Relaxed structures from a DFT study of a regular Zn-O bond near the interface of amorphous HfO2 on amorphous InGaZnO4

They can include metastable forms and reference structures, such as a clean host or a free molecule. Learned potentials proposed many of the starting structures, and made any amorphous part.

A reaction's end (Ga20H2Hf40In20O160Zn20), relaxed in r2SCAN:
262
Lattice="11 0 0 0 11 0 0 0 26.3517" pbc="T T T"
O 7.895 1.03 0.039
O 6.072 8.39 0.085
In 1.729 9.32 0.232
O 4.381 5.712 0.441
O 5.186 0.086 0.465
Ga 0.877 4.346 0.72
O 3.444 8.27 0.673
In 9.532 2.167 0.893
O 10.383 5.605 0.889
Zn 5.236 2.026 0.999
O 0.214 7.973 1.115
O 7.632 9.775 1.524
Zn 6.992 7.508 1.59
O 7.189 5.431 1.693
In 4.841 9.572 1.82
O 0.748 10.303 1.843
In 1.886 1.046 1.92
In 9.701 9.575 1.857
Zn 7.272 0.598 2.047
O 0.769 2.853 1.991
O 1.849 5.379 1.98
O 3.668 2.15 2.199
Ga 9 5.522 2.241
In 3.645 6.604 2.22
O 6.654 2.432 2.323
O 8.8 7.468 2.301
Ga 0.654 6.777 2.466
O 9.265 0.855 2.636
O 9.234 3.668 2.645
O 5.372 7.757 2.775
O 3.2 10.443 2.837
Zn 2.943 3.773 2.881
Zn 6.199 4.207 2.904
O 1.983 7.835 3.128
O 4.507 4.876 3.445
O 5.85 10.873 3.377
O 10.466 5.941 3.643
Ga 1.606 9.62 3.582
Zn 4.225 0.93 3.723
Zn 8.149 2.45 3.843
In 0.103 3.853 3.798
O 10.35 9.305 3.924
O 1.227 0.629 4.097
O 7.682 6.009 4.519
In 9.142 7.617 4.522
In 10.196 0.391 4.598
O 1.996 4.01 4.572
In 5.802 7.217 4.75
Ga 6.85 10.404 4.82
O 3.68 6.829 4.921
O 6.757 3.292 4.994
O 7.314 8.679 4.969
O 8.174 0.706 5.216
O 10.188 2.645 5.198
O 3.727 1.734 5.39
O 2.061 9.439 5.441
In 3.664 4.812 5.522
Ga 7.268 4.822 5.864
In 2.015 0.633 6.104
Zn 5.416 2.182 6.056
Ga 3.005 8.011 6.113
O 5.966 0.121 6.281
O 5.647 5.62 6.288
O 9.921 7.536 6.485
O 10.964 10.759 6.498
O 4.772 8.492 6.66
Zn 0.403 8.814 6.773
Ga 10.608 3.065 6.948
Ga 7.722 0.988 7.082
O 0.049 4.783 7.407
O 8.325 4.904 7.375
O 1.83 7.426 7.387
Ga 4.885 10.161 7.433
O 3.274 4.433 7.521
O 0.978 1.94 7.617
Ga 9.739 6.115 7.596
O 6.454 2.267 7.683
Zn 5.589 6.987 7.689
O 3.147 10.725 7.713
O 9.171 2.187 7.783
Zn 1.744 5.578 8.018
O 8.465 10.595 8.035
In 10.389 0.4 8.449
O 7.199 7.28 8.687
O 0.615 9.552 8.829
In 7.755 3.499 8.911
O 5.784 10.441 8.972
O 4.423 6.473 9.105
Zn 2.009 2.312 9.166
Ga 4.186 4.552 9.207
In 7.539 9.216 9.25
O 10.191 6.675 9.348
Ga 2.401 10.027 9.284
Zn 5.456 1.369 9.441
O 3.917 2.692 9.56
O 6.064 4.549 9.942
O 2.352 5.341 10.015
Ga 10.889 8.33 10.029
O 3.625 8.94 10.109
O 2.109 0.502 10.283
O 7.078 2.048 10.299
O 10.02 0.941 10.413
Ga 3.092 7.112 10.407
In 6.265 6.634 10.543
O 9.283 9.063 10.571
O 8.896 4.024 10.66
Ga 9.561 5.737 10.837
O 1.281 2.762 10.947
O 1.371 7.864 11.022
O 6.48 8.755 11.067
O 4.997 0.611 11.277
Ga 4.919 9.772 11.271
In 8.222 0.736 11.355
Zn 0.596 0.656 11.538
In 3.377 1.842 11.573
Ga 1.685 4.423 11.585
Zn 6.821 3.497 11.698
O 8.123 6.5 11.697
O 4.401 6.6 11.661
O 10.987 5.226 11.894
O 3.432 3.903 12.179
In 9.877 3.278 12.488
In 8.648 8.534 12.513
O 0.307 9.948 12.538
O 7.948 2.241 12.895
Ga 4.395 5.254 12.889
Ga 1.108 8.315 12.921
O 4.468 9.448 13.028
O 7.807 10.556 12.961
O 10.787 1.571 13.203
O 6.161 4.609 13.151
H 5.251 7.281 13.19
O 2.644 1.027 13.345
O 10.456 7.494 13.335
O 2.089 6.728 13.436
O 1.143 3.939 13.607
Zn 7.795 5.996 13.81
H 5.642 7.023 13.77
O 9.4 4.673 14.002
Zn 10.41 10.715 13.989
Hf 0.274 5.771 14.14
O 7.557 7.908 14.084
Zn 6.009 9.048 14.121
Zn 3.279 10.361 14.189
Hf 1.432 2.158 14.462
Hf 7.413 1.004 14.573
O 4.223 5.479 14.75
O 1.902 8.89 14.737
O 5.642 2.235 15.068
Hf 3.1 7.214 15.28
O 8.992 10.925 15.273
Hf 5.683 4.235 15.368
O 0.67 0.327 15.533
O 4.803 8.278 15.588
O 6.142 10.696 15.595
O 8.422 2.383 15.718
O 7.351 5.219 15.665
O 1.688 5.749 15.813
O 2.869 2.652 15.864
O 0.089 2.798 15.943
O 10.235 6.028 15.931
O 3.307 10.801 16.099
Hf 9.207 4.293 16.172
Hf 9.965 1.17 16.546
Hf 4.472 1.309 16.537
Hf 1.318 9.735 16.713
O 7.556 7.81 16.966
O 10.835 8.26 17.128
Hf 6.016 9.09 17.06
O 2.443 7.87 17.16
O 5.409 4.273 17.322
Hf 0.645 6.423 17.442
Hf 1.749 3.333 17.509
O 10.898 4.338 17.673
O 10.357 10.585 17.774
O 5.857 1.462 18.009
O 8.329 4.588 17.959
Hf 6.794 6.082 18.142
O 5.183 7.468 18.092
Hf 9.039 8.664 18.137
O 9.298 1.924 18.311
O 3.464 2.269 18.274
O 7.601 10.101 18.318
O 2.159 10.258 18.392
O 2.13 5.128 18.562
O 4.947 10.006 18.598
O 0.996 1.949 18.68
Hf 3.537 8.494 19.041
Hf 5.232 3.226 19.156
Hf 9.822 3.712 19.288
O 10.6 6.163 19.327
O 8.15 7.14 19.268
Hf 9.823 0.378 19.65
Hf 6.297 0.252 19.719
Hf 2.582 0.816 19.707
O 5.855 5.255 19.712
O 1.67 7.757 19.706
O 10.007 9.078 19.92
O 6.845 2.483 20.171
O 4.568 1.269 20.383
Hf 1.384 5.753 20.372
O 8.654 4.713 20.543
O 2.988 9.912 20.642
O 8.147 0.055 20.726
O 0.591 0.176 20.657
O 0.409 4.031 20.719
O 4.256 7.595 20.705
O 9.735 2.144 20.772
O 4.165 3.823 20.789
Hf 9.269 6.607 20.947
Hf 0.82 9.108 21.059
O 2.286 2.014 21.379
O 6.005 9.941 21.461
Hf 4.676 5.709 21.585
Hf 7.51 3.542 21.75
O 0.161 7.032 21.759
Hf 0.403 2.249 21.89
O 7.95 7.815 21.864
O 2.543 5.91 21.99
Hf 4.128 2.329 22.327
O 6.518 5.215 22.287
Hf 4.198 9.214 22.276
Hf 7.925 9.769 22.343
O 10.107 9.569 22.541
O 2.099 8.668 22.622
O 4.026 0.22 22.845
O 6.159 2.406 22.88
O 8.955 5.62 22.869
O 5.111 7.388 23.115
O 4.163 4.284 23.212
O 8.704 2.902 23.257
O 0.628 0.818 23.459
O 0.408 3.405 23.534
Hf 1.535 6.943 23.458
Hf 7.249 6.733 23.573
O 8.523 0.131 23.953
O 7.287 8.776 24.086
O 3.267 2.122 24.301
Hf 9.691 4.412 24.361
Hf 10.398 10.423 24.361
O 3.967 9.262 24.52
O 6.123 0.3 24.567
Hf 7.316 1.98 24.578
O 0.091 6.016 24.606
O 2.957 6.322 24.702
Hf 4.125 0.239 24.873
O 5.898 5.823 24.892
O 0.61 8.628 24.88
Hf 1.207 2.057 25.018
Hf 4.008 4.34 25.18
O 8.486 6.349 25.265
Hf 4.581 7.404 25.329
O 8.246 3.588 25.629
O 5.575 3.056 25.728
Hf 7.271 10.011 25.775
O 10.787 0.804 25.913
O 10.749 3.34 25.934
Hf 10.154 7.279 25.867
O 9.3 9.258 25.889
O 2.265 3.687 26.016
O 2.38 0.389 26.114
Zn 6.855 4.816 26.253

A reaction's end (Ga20H2Hf40In20O160Zn20), relaxed in r2SCAN:
262
Lattice="11 0 0 0 11 0 0 0 26.3517" pbc="T T T"
O 7.904 1.036 0.043
O 6.08 8.392 0.08
In 1.734 9.322 0.235
O 4.384 5.716 0.436
O 5.191 0.088 0.468
Ga 0.875 4.348 0.717
O 3.451 8.274 0.67
In 9.544 2.164 0.903
O 10.379 5.602 0.875
Zn 5.24 2.029 1.002
O 0.218 7.971 1.114
O 7.634 9.781 1.521
Zn 6.993 7.508 1.587
O 7.189 5.433 1.691
In 4.845 9.578 1.825
O 0.749 10.304 1.843
In 1.886 1.048 1.923
In 9.703 9.574 1.858
O 0.757 2.851 1.983
O 1.849 5.382 1.975
Zn 7.274 0.601 2.058
O 3.666 2.155 2.195
Ga 9.002 5.523 2.235
In 3.648 6.607 2.217
O 6.649 2.431 2.334
O 8.801 7.471 2.295
Ga 0.66 6.78 2.47
O 9.265 0.852 2.641
O 9.231 3.669 2.644
O 5.375 7.761 2.772
O 3.202 10.449 2.84
Zn 2.949 3.779 2.879
Zn 6.206 4.211 2.914
O 1.989 7.841 3.123
O 4.509 4.884 3.442
O 5.852 10.873 3.388
O 10.466 5.943 3.635
Ga 1.608 9.624 3.585
Zn 4.232 0.939 3.72
In 0.102 3.855 3.797
Zn 8.149 2.457 3.856
O 10.349 9.305 3.923
O 1.222 0.636 4.094
O 7.682 6.009 4.515
In 9.137 7.619 4.519
In 10.188 0.392 4.598
O 1.994 4.016 4.562
In 5.8 7.222 4.75
Ga 6.841 10.409 4.841
O 3.679 6.839 4.921
O 6.755 3.298 5.002
O 7.309 8.682 4.973
O 8.167 0.71 5.229
O 10.18 2.647 5.194
O 3.728 1.749 5.38
O 2.051 9.444 5.444
In 3.663 4.821 5.52
Ga 7.268 4.83 5.869
In 2.008 0.659 6.097
Zn 5.404 2.195 6.074
Ga 3.001 8.017 6.117
O 5.963 0.125 6.31
O 5.648 5.633 6.282
O 9.912 7.546 6.481
O 10.955 10.774 6.495
O 4.764 8.505 6.668
Zn 0.397 8.822 6.763
Ga 10.597 3.07 6.947
Ga 7.712 1.005 7.097
O 0.041 4.793 7.375
O 8.312 4.921 7.388
O 1.822 7.426 7.385
O 3.27 4.419 7.508
Ga 4.869 10.167 7.453
O 0.973 1.956 7.624
Ga 9.736 6.122 7.591
O 6.441 2.283 7.697
Zn 5.592 6.995 7.689
O 3.135 10.76 7.696
O 9.159 2.199 7.78
Zn 1.737 5.568 8
O 8.441 10.617 8.072
In 10.382 0.415 8.444
O 7.173 7.298 8.722
O 0.59 9.559 8.811
In 7.743 3.514 8.932
O 5.741 10.443 9.014
O 4.415 6.457 9.078
Zn 1.991 2.317 9.194
Ga 4.176 4.556 9.207
O 10.191 6.68 9.34
In 7.52 9.227 9.283
Ga 2.366 10.06 9.253
Zn 5.443 1.385 9.459
O 3.914 2.705 9.566
O 6.058 4.54 9.986
O 2.32 5.348 9.983
Ga 10.87 8.339 10.017
O 3.596 8.95 10.019
O 2.114 0.515 10.286
O 7.108 1.997 10.288
Ga 3.054 7.125 10.347
O 10.082 0.968 10.411
O 8.951 4 10.622
In 6.236 6.646 10.577
O 9.273 9.079 10.578
Ga 9.569 5.722 10.823
O 1.347 2.792 10.998
O 1.35 7.878 11.016
O 6.44 8.785 11.103
Ga 4.86 9.812 11.187
O 4.968 0.648 11.31
In 8.29 0.698 11.342
Zn 0.634 0.622 11.565
In 3.384 1.937 11.609
Ga 1.728 4.477 11.62
O 4.323 6.685 11.62
Zn 6.752 3.347 11.712
O 8.139 6.5 11.674
O 10.985 5.214 11.903
O 3.482 4.022 12.201
In 9.871 3.246 12.462
In 8.725 8.52 12.552
O 0.27 9.924 12.552
O 7.968 2.175 12.895
Ga 4.561 5.369 12.879
Ga 1.107 8.301 12.913
O 4.387 9.371 12.935
O 7.963 10.54 12.975
O 10.782 1.545 13.205
O 6.134 4.327 13.217
H 5.863 6.623 13.204
O 2.644 1.017 13.338
O 2.029 6.666 13.425
O 10.466 7.477 13.352
Zn 5.843 8.321 13.533
O 1.133 3.908 13.625
Zn 7.689 5.958 13.754
O 9.359 4.636 13.989
Zn 10.33 10.713 13.977
Hf 0.206 5.723 14.121
O 7.613 7.893 14.108
Zn 3.32 10.355 14.137
Hf 1.417 2.127 14.468
Hf 7.397 0.936 14.581
O 1.933 8.846 14.696
O 4.241 5.477 14.778
O 5.611 2.162 15.092
Hf 2.987 7.086 15.231
O 8.952 10.87 15.336
Hf 5.652 4.158 15.359
O 0.651 0.282 15.53
O 4.969 8.043 15.456
H 5.515 7.249 15.568
O 8.402 2.341 15.708
O 7.302 5.2 15.664
O 1.655 5.684 15.797
O 6.09 10.776 15.761
O 2.858 2.562 15.888
O 10.21 5.987 15.937
O 0.077 2.756 15.955
O 3.333 10.678 16.065
Hf 9.159 4.263 16.153
Hf 9.951 1.134 16.559
Hf 4.518 1.202 16.562
Hf 1.373 9.708 16.672
O 7.603 7.815 16.951
O 2.483 7.838 17.113
O 10.869 8.233 17.112
Hf 6.141 9.189 17.086
O 5.399 4.259 17.332
Hf 0.623 6.375 17.444
Hf 1.745 3.276 17.515
O 10.89 4.305 17.677
O 10.341 10.553 17.796
O 5.882 1.484 18.047
O 8.315 4.57 17.954
O 5.218 7.518 18.023
Hf 6.805 6.08 18.137
Hf 9.094 8.642 18.131
O 9.286 1.897 18.32
O 3.462 2.237 18.303
O 7.609 10.07 18.319
O 2.183 10.246 18.368
O 2.123 5.104 18.542
O 4.964 10.048 18.575
O 0.979 1.905 18.689
Hf 3.571 8.496 19.008
Hf 5.232 3.23 19.15
Hf 9.812 3.686 19.282
O 10.612 6.179 19.309
O 8.162 7.13 19.262
Hf 9.856 0.365 19.663
Hf 2.592 0.799 19.716
O 5.849 5.282 19.701
O 1.706 7.746 19.685
Hf 6.307 0.287 19.752
O 10.025 9.053 19.929
O 6.852 2.499 20.192
O 4.582 1.266 20.41
Hf 1.399 5.745 20.359
O 8.66 4.712 20.53
O 3.012 9.901 20.627
O 8.167 0.048 20.72
O 0.621 0.151 20.665
O 0.407 4.034 20.706
O 4.287 7.602 20.676
O 9.755 2.133 20.777
O 4.171 3.831 20.788
Hf 9.278 6.604 20.942
Hf 0.849 9.087 21.044
O 2.296 2.018 21.377
O 6.02 9.949 21.465
Hf 4.685 5.72 21.574
O 0.178 7.024 21.744
Hf 7.526 3.558 21.766
Hf 0.418 2.261 21.897
O 7.963 7.812 21.861
O 2.556 5.916 21.976
Hf 4.138 2.338 22.33
O 6.521 5.223 22.282
Hf 4.215 9.218 22.27
Hf 7.945 9.766 22.346
O 10.114 9.566 22.543
O 2.115 8.664 22.614
O 4.03 0.221 22.846
O 6.17 2.417 22.889
O 8.955 5.604 22.857
O 5.116 7.392 23.104
O 4.169 4.289 23.211
O 8.723 2.897 23.262
O 0.633 0.826 23.459
O 0.425 3.417 23.534
Hf 1.546 6.941 23.453
Hf 7.255 6.735 23.571
O 8.53 0.129 23.956
O 7.292 8.778 24.081
O 3.276 2.126 24.303
Hf 9.696 4.417 24.367
Hf 10.408 10.425 24.36
O 3.978 9.263 24.516
O 6.13 0.306 24.571
Hf 7.328 1.983 24.583
O 0.098 6.022 24.597
O 2.964 6.323 24.695
Hf 4.132 0.24 24.874
O 5.905 5.83 24.889
O 0.621 8.63 24.878
Hf 1.214 2.058 25.021
Hf 4.009 4.342 25.178
O 8.498 6.354 25.249
Hf 4.588 7.408 25.328
O 8.243 3.6 25.624
O 5.577 3.064 25.735
Hf 7.278 10.014 25.775
O 10.797 0.801 25.915
O 10.749 3.336 25.929
Hf 10.162 7.283 25.863
O 9.307 9.26 25.887
O 2.265 3.692 26.014
O 2.387 0.391 26.113
Zn 6.843 4.81 26.257

A reaction's end (Ga20H2Hf40In20O160Zn20), relaxed in r2SCAN:
262
Lattice="11 0 0 0 11 0 0 0 26.3517" pbc="T T T"
O 7.869 1.065 0.063
O 6.04 8.413 0.118
In 1.718 9.327 0.236
O 4.363 5.717 0.445
O 5.179 0.098 0.467
Ga 0.85 4.352 0.718
O 3.427 8.276 0.676
In 9.53 2.169 0.898
O 10.362 5.608 0.883
Zn 5.224 2.036 1.001
O 0.205 7.972 1.125
O 7.62 9.795 1.541
Zn 6.966 7.507 1.598
O 7.169 5.438 1.692
In 4.835 9.576 1.821
In 1.871 1.054 1.903
In 9.687 9.573 1.862
O 0.733 10.307 1.85
O 0.732 2.85 1.98
O 1.829 5.374 1.991
Zn 7.257 0.614 2.067
O 3.646 2.163 2.197
Ga 8.983 5.525 2.235
In 3.629 6.611 2.216
O 8.777 7.469 2.302
O 6.614 2.435 2.354
Ga 0.646 6.783 2.479
O 9.215 3.678 2.644
O 9.247 0.877 2.659
O 5.35 7.759 2.792
O 3.192 10.456 2.827
Zn 2.938 3.788 2.888
Zn 6.188 4.219 2.909
O 1.979 7.838 3.139
O 5.834 10.872 3.397
O 4.499 4.885 3.463
O 10.451 5.944 3.643
Ga 1.608 9.629 3.578
Zn 4.215 0.947 3.715
Zn 8.144 2.453 3.845
In 0.092 3.856 3.792
O 10.326 9.305 3.926
O 1.22 0.63 4.099
O 7.66 5.993 4.521
In 9.116 7.615 4.515
In 10.188 0.388 4.602
O 1.985 3.999 4.58
In 5.781 7.19 4.759
Ga 6.828 10.385 4.836
O 3.662 6.814 4.95
O 6.768 3.27 5.024
O 7.285 8.658 4.986
O 8.165 0.675 5.233
O 10.185 2.645 5.196
O 3.734 1.74 5.398
O 2.063 9.443 5.438
In 3.647 4.795 5.546
Ga 7.267 4.812 5.879
In 2.018 0.628 6.097
Zn 5.43 2.158 6.065
Ga 2.989 8.011 6.122
O 5.965 0.085 6.325
O 5.639 5.598 6.31
O 9.915 7.531 6.467
O 10.957 10.754 6.505
O 4.754 8.462 6.704
Zn 0.384 8.814 6.774
Ga 10.622 3.065 6.942
Ga 7.735 0.963 7.087
O 0.076 4.779 7.409
O 8.349 4.884 7.371
O 1.818 7.447 7.407
Ga 4.874 10.13 7.469
O 0.989 1.932 7.612
O 3.276 4.475 7.564
Ga 9.759 6.106 7.57
O 6.464 2.235 7.701
Zn 5.56 6.956 7.718
O 3.14 10.72 7.713
O 9.188 2.16 7.761
Zn 1.746 5.613 8.076
O 8.463 10.589 8.082
In 10.395 0.41 8.457
O 7.207 7.244 8.673
O 0.587 9.558 8.845
In 7.793 3.46 8.915
O 5.759 10.388 9.034
Zn 2.022 2.272 9.163
Ga 4.207 4.508 9.238
O 4.509 6.426 9.233
O 10.26 6.697 9.304
In 7.563 9.164 9.251
Ga 2.378 9.988 9.26
Zn 5.502 1.364 9.424
O 3.93 2.643 9.533
O 6.097 4.45 9.956
O 3.649 8.898 10.003
O 2.397 5.38 10.065
Ga 10.889 8.344 10.071
O 2.156 0.458 10.295
O 7.182 1.931 10.275
O 10.072 0.938 10.441
O 9.108 3.946 10.494
In 6.327 6.555 10.538
Ga 3.154 7.123 10.507
O 9.262 9.032 10.621
Ga 9.676 5.672 10.739
O 1.298 2.74 10.937
O 1.398 7.898 11.043
O 6.495 8.732 11.082
Ga 4.931 9.803 11.122
O 5.073 0.637 11.299
In 8.281 0.568 11.361
Zn 0.65 0.584 11.555
In 3.399 1.803 11.568
Ga 1.725 4.394 11.594
O 8.203 6.376 11.579
Zn 6.702 3.22 11.702
O 4.533 6.727 11.839
O 0.051 5.222 11.863
O 3.514 3.894 12.049
In 9.922 3.14 12.315
In 8.563 8.39 12.57
O 0.303 9.932 12.55
Ga 4.443 5.207 12.842
O 4.271 9.388 12.813
O 7.966 2.109 12.868
Ga 1.067 8.306 12.937
O 6.141 4.463 13.043
O 8.022 10.435 13.037
O 10.839 1.533 13.207
O 10.397 7.462 13.325
O 2.704 1.004 13.353
O 2.03 6.702 13.418
Zn 7.804 5.626 13.532
Zn 5.536 8.202 13.522
O 1.277 3.916 13.557
O 7.203 7.465 13.811
O 9.512 4.501 13.886
Zn 10.363 10.687 13.983
Hf 0.243 5.69 14.074
Zn 3.314 10.303 14.182
Hf 1.473 2.139 14.449
Hf 7.476 0.927 14.618
O 4.25 5.514 14.661
O 1.851 8.86 14.736
O 5.667 2.248 15.059
Hf 2.975 7.134 15.246
Hf 5.66 4.209 15.378
O 7.462 4.873 15.369
O 4.69 8.236 15.354
O 9.039 10.84 15.375
O 0.723 0.306 15.542
O 8.497 2.278 15.713
O 6.133 10.855 15.748
O 1.654 5.652 15.808
O 10.201 5.989 15.845
O 2.917 2.63 15.852
O 0.14 2.792 15.921
H 6.459 6.454 15.925
Hf 9.228 4.214 16.131
O 3.425 10.709 16.093
H 5.756 6.541 16.185
Hf 4.54 1.287 16.536
Hf 10.052 1.147 16.577
Hf 1.31 9.709 16.728
Hf 5.782 9.129 16.816
O 7.499 8.214 16.935
O 2.381 7.849 17.134
O 10.778 8.266 17.12
O 5.44 4.298 17.334
Hf 0.569 6.405 17.403
Hf 1.769 3.362 17.474
O 10.892 4.348 17.636
O 8.294 4.726 17.853
O 10.457 10.608 17.865
O 5.061 7.481 18.001
O 5.852 1.5 18.057
Hf 9.035 8.823 18.144
Hf 6.69 6.161 18.239
O 9.348 2.051 18.274
O 3.472 2.307 18.277
O 2.236 10.273 18.361
O 2.099 5.167 18.544
O 1.033 1.961 18.621
O 5.077 9.986 18.575
O 7.964 10.482 18.613
Hf 3.511 8.532 19.052
Hf 5.204 3.237 19.163
O 8.076 7.256 19.201
Hf 9.786 3.872 19.277
O 10.563 6.137 19.295
Hf 9.62 0.518 19.646
Hf 2.541 0.865 19.687
O 5.779 5.327 19.736
O 1.643 7.803 19.711
Hf 6.295 0.29 19.789
O 9.957 8.872 20.006
O 6.831 2.547 20.179
O 4.543 1.304 20.392
Hf 1.366 5.795 20.36
O 8.55 4.858 20.476
O 0.449 0.206 20.617
O 2.96 9.964 20.64
O 0.398 4.061 20.696
O 4.231 7.632 20.701
O 9.631 2.3 20.759
O 4.133 3.845 20.798
Hf 9.246 6.753 20.89
O 8.102 0.217 20.974
Hf 0.752 9.155 21.062
O 2.238 2.015 21.386
O 5.971 9.944 21.466
Hf 4.641 5.732 21.617
Hf 7.563 3.578 21.751
O 0.141 7.028 21.757
Hf 0.346 2.279 21.867
O 7.887 7.84 21.878
O 2.521 5.935 21.985
Hf 4.11 2.355 22.324
O 6.486 5.213 22.295
Hf 4.157 9.24 22.273
Hf 7.879 9.794 22.412
O 2.056 8.7 22.614
O 10.063 9.556 22.58
O 4.011 0.245 22.847
O 8.926 5.601 22.834
O 6.156 2.453 22.875
O 5.071 7.398 23.112
O 4.129 4.305 23.221
O 8.718 2.886 23.274
O 0.575 0.839 23.446
Hf 1.511 6.967 23.45
O 0.401 3.426 23.515
Hf 7.232 6.724 23.562
O 8.501 0.119 24.027
O 7.238 8.769 24.13
O 3.242 2.138 24.302
Hf 9.667 4.44 24.355
Hf 10.386 10.43 24.382
O 3.945 9.282 24.518
O 6.107 0.319 24.564
Hf 7.298 2.004 24.576
O 0.077 6.034 24.602
O 2.935 6.349 24.707
Hf 4.109 0.259 24.873
O 5.879 5.849 24.898
O 0.594 8.64 24.893
Hf 1.182 2.078 24.994
Hf 3.977 4.358 25.188
O 8.486 6.353 25.241
Hf 4.566 7.427 25.322
O 8.209 3.622 25.612
O 5.545 3.074 25.734
Hf 7.253 10.035 25.795
O 10.785 0.815 25.926
O 10.722 3.35 25.92
Hf 10.141 7.287 25.872
O 9.286 9.261 25.916
O 2.237 3.7 26.015
O 2.367 0.396 26.114
Zn 6.815 4.822 26.256
